Relaxed structures from a DFT study of N on O's site in amorphous In-Ga-Zn oxide (In:Ga:Zn = 2:3:1)

They can include metastable forms and reference structures, such as a clean host or a free molecule. Learned potentials proposed many of the starting structures, and made any amorphous part.

A periodic cell (Ga36In24NO101Zn12, charge -1), relaxed in HSE06:
174
Lattice="12.9819 0 0 0 12.9819 0 0 0 12.9819" pbc="T T T"
O 0.364 9.501 0.225
Ga 8.634 4.742 0.287
Ga 2.863 3.221 0.551
O 2.249 12.029 0.593
O 7.08 3.834 0.754
O 3.587 9.043 0.771
O 7.036 10.839 0.862
In 1.096 0.782 1.047
Ga 0.367 6.11 1.038
Ga 8.838 10.574 0.971
O 12.848 2.505 1.084
O 11.746 7.231 1.128
O 6.576 7.924 1.052
O 1.776 4.646 1.161
O 10.088 4.195 1.267
In 11.419 9.244 1.294
In 6.809 12.889 1.273
O 4.291 4.146 1.413
Ga 3.252 5.785 1.351
O 9.298 8.825 1.432
In 3.871 11.04 1.475
Zn 1.726 9.065 1.592
Ga 4.975 8.301 1.824
O 10.376 1.081 1.922
O 1.664 7.175 1.903
O 2.792 1.855 1.968
O 4.907 12.671 2.138
Ga 5.908 3.937 2.187
Ga 7.98 7.827 2.257
Ga 9.907 2.796 2.442
O 12.547 5.25 2.534
O 8.497 6.077 2.512
In 10.63 6.159 2.541
O 4.298 6.769 2.517
Ga 12.848 3.463 2.604
O 9.685 11.171 2.596
Ga 4.291 1.241 2.858
O 4.984 9.795 2.896
O 7.973 0.348 3.002
O 5.819 2.249 3.013
O 12.554 9.997 2.965
O 0.865 0.047 3.063
O 2.403 10.376 3.099
Ga 9.777 12.881 3.195
O 8.38 3.106 3.463
O 6.189 5.024 3.609
Ga 0.83 11.25 3.576
O 11.286 3.094 3.668
Zn 1.572 7.114 3.834
O 10.81 7.861 3.86
O 7.871 8.734 3.852
O 1.012 2.961 3.955
Ga 7.22 1.616 4.114
Ga 8.007 4.875 4.104
Zn 9.345 9.941 4.072
Ga 1.733 1.295 4.159
O 2.428 5.478 4.357
Ga 3.931 9.781 4.405
O 3.53 1.144 4.532
In 4.44 6.181 4.508
O 9.835 5.395 4.587
Ga 12.061 9.07 4.558
O 10.568 0.154 4.831
O 3.283 8.092 4.8
O 6.074 0.199 4.89
O 0.496 8.088 5.11
Ga 11.075 4.167 5.164
Ga 1.325 4.325 5.186
O 6.049 7.282 5.425
O 10.742 9.984 5.431
O 0.429 11.232 5.384
Zn 9.978 7.19 5.497
O 5.613 10.06 5.532
Ga 7.134 8.776 5.567
O 12.634 4.978 5.707
O 1.159 0.646 5.783
O 8.122 10.642 5.808
Ga 6.635 11.688 5.767
O 7.853 1.882 5.878
Zn 12.278 12.909 5.858
O 7.48 4.662 5.974
O 3.082 10.585 6.003
In 4.734 0.951 6.336
In 9.764 1.297 6.365
O 4.606 5.248 6.399
In 2.064 8.49 6.453
Ga 1.876 11.963 6.472
O 10.383 3.282 6.601
O 2.02 3.466 6.623
Ga 6.333 5.94 6.614
O 8.491 7.885 6.594
Ga 7.276 3.164 7.114
In 9.827 10.736 7.117
O 10.907 7.128 7.267
O 5.769 12.189 7.348
O 3.079 0.347 7.424
O 1.768 6.43 7.376
N 12.14 1.265 7.503
O 5.551 2.471 7.472
In 4.694 10.211 7.509
In 1.3 1.815 7.647
In 12.668 6.165 7.587
O 9.387 12.726 7.651
In 3.159 4.868 7.778
O 3.665 8.432 8.012
Ga 11.476 3.003 8.112
O 0.812 8.894 8.075
O 11.622 11.241 8.097
Ga 9.402 7.661 8.224
O 1.387 11.691 8.248
O 6.516 6.256 8.347
O 6.347 9.202 8.317
O 8.05 3.544 8.685
O 12.431 4.42 8.7
Ga 0.133 10.435 8.742
O 9.442 9.483 8.853
In 11.038 0.109 8.961
O 2.98 3.341 9.123
In 2.133 7.587 9.243
O 4.07 11.218 9.221
O 10.42 2.138 9.341
Zn 4.773 2.57 9.285
In 5.339 7.639 9.339
Zn 5.68 12.489 9.299
Ga 2.708 12.726 9.263
O 1.56 1.223 9.641
Zn 7.572 9.846 9.569
O 3.697 6.151 9.677
O 9.087 6.59 9.687
O 0.23 6.771 9.708
In 7.438 5.134 9.835
O 4.39 0.765 10.08
O 7.032 11.634 10.373
O 5.663 3.859 10.536
O 12.616 10.232 10.561
O 10.036 12.175 10.627
Ga 9.338 2.615 10.682
Ga 2.069 2.736 10.722
Ga 12.843 5.191 10.663
O 7.845 1.468 10.757
Ga 3.643 10.392 10.836
O 2.254 8.895 10.94
In 10.241 10.013 10.925
O 2.36 11.823 10.932
O 6.162 6.444 11.012
O 4.973 9.035 10.979
Ga 8.296 12.731 11.1
O 0.47 3.545 11.172
Ga 4.413 5.215 11.217
Ga 10.102 6.518 11.282
O 10.984 8.131 11.325
O 11.143 5.019 11.365
O 8.047 9.324 11.424
O 8.394 3.996 11.481
In 0.088 8.203 11.474
O 3.321 3.785 11.771
In 6.595 2.701 11.983
Zn 6.382 10.375 12.022
In 3.847 0.255 12.129
O 10.452 2.029 12.068
Zn 3.641 8.035 12.089
In 0.764 11.27 12.124
O 0.574 6.322 12.196
Zn 7.272 7.585 12.176
O 4.615 11.288 12.303
O 2.312 1.652 12.399
Zn 11.964 3.144 12.397
O 8.817 6.434 12.612
O 3.906 6.303 12.666
O 12.617 12.801 12.848
O 5.669 1.128 12.91
O 8.561 12.726 12.948
In 10.627 0.171 12.961
O 10.475 10.718 12.974
